Relaxed point defects in Pt3Si2 (Cmcm)

Each is one defect in a periodic cell, named by the atoms that it adds and removes. Nearby atoms may have rearranged, and its site needn't be the most stable one. Unless it was free, the lattice is the bulk crystal's, which may come from another functional.

One interstitial Ne atom (NePt48Si32), relaxed in r2SCAN with the lattice free:
81
Lattice="-6.7649 0.0649 -7.4704 0 0 14.9409 13.4104 11.9361 7.4704" pbc="T T T"
Si -3.364 0.041 -3.573
Pt -5.239 0.497 -1.921
Pt -1.521 0.469 -1.883
Si -1.66 2.982 -1.905
Si 1.429 6.195 -0.537
Pt 0.065 4.182 -0.448
Pt 4.932 10.061 -0.419
Si -3.381 0.033 -0.213
Si 6.599 11.927 0.164
Pt -1.664 1.985 0.396
Pt 3.114 7.932 0.424
Si -0.086 3.204 1.847
Ne 2.246 5.374 1.847
Pt -0.444 5.623 1.847
Si 4.872 9.024 1.847
Pt 1.531 1.918 3.248
Pt 6.681 7.916 3.236
Pt -1.664 1.985 3.299
Pt 3.114 7.932 3.271
Si 4.849 6.237 3.483
Si 6.599 11.927 3.531
Si -3.381 0.033 3.907
Pt 0.065 4.182 4.143
Pt 4.932 10.061 4.114
Pt 3.361 3.883 4.18
Si 1.429 6.195 4.232
Pt 8.341 10.049 4.159
Pt 3.442 6.388 5.507
Pt 6.295 6.43 5.478
Pt -5.239 0.497 5.616
Pt -1.521 0.469 5.578
Si 1.678 2.895 5.56
Si -1.66 2.982 5.6
Si 3.253 8.941 5.573
Si 6.588 8.923 5.553
Pt 0.095 4.03 6.995
Pt 3.366 4.057 7.005
Pt 4.948 10.062 7.025
Pt 8.315 10.074 6.981
Si 1.574 6.068 7.127
Si -3.364 0.041 7.268
Si 4.907 6.092 7.483
Si 6.626 11.95 7.625
Pt 3.186 7.917 7.846
Pt -1.606 1.916 7.888
Pt 1.753 1.876 7.873
Pt 6.694 7.912 7.857
Si -3.44 2.799 9.318
Si 0.191 3.114 9.318
Si 3.424 3.056 9.318
Pt 3.372 5.531 9.318
Pt 0.661 5.581 9.318
Si 4.91 9.055 9.318
Si 8.301 9.082 9.318
Pt 8.452 11.511 9.318
Pt 11.467 11.52 9.318
Pt -1.606 1.916 10.748
Pt 1.753 1.876 10.763
Pt 3.186 7.917 10.79
Pt 6.694 7.912 10.779
Si 6.626 11.95 11.011
Si 4.907 6.092 11.153
Si 1.574 6.068 11.509
Pt 0.095 4.03 11.64
Pt 3.366 4.057 11.631
Pt 4.948 10.062 11.611
Pt 8.315 10.074 11.654
Si 1.678 2.895 13.076
Pt 3.442 6.388 13.129
Si 3.253 8.941 13.063
Si 6.588 8.923 13.083
Pt 6.295 6.43 13.158
Pt 3.361 3.883 14.456
Pt 8.342 10.049 14.477
Si 4.849 6.237 15.153
Pt 1.531 1.918 15.388
Pt 6.681 7.916 15.4
Pt 4.92 4.547 16.788
Si 8.362 9.088 16.788
Pt 8.473 11.54 16.788
Pt 11.476 11.482 16.788
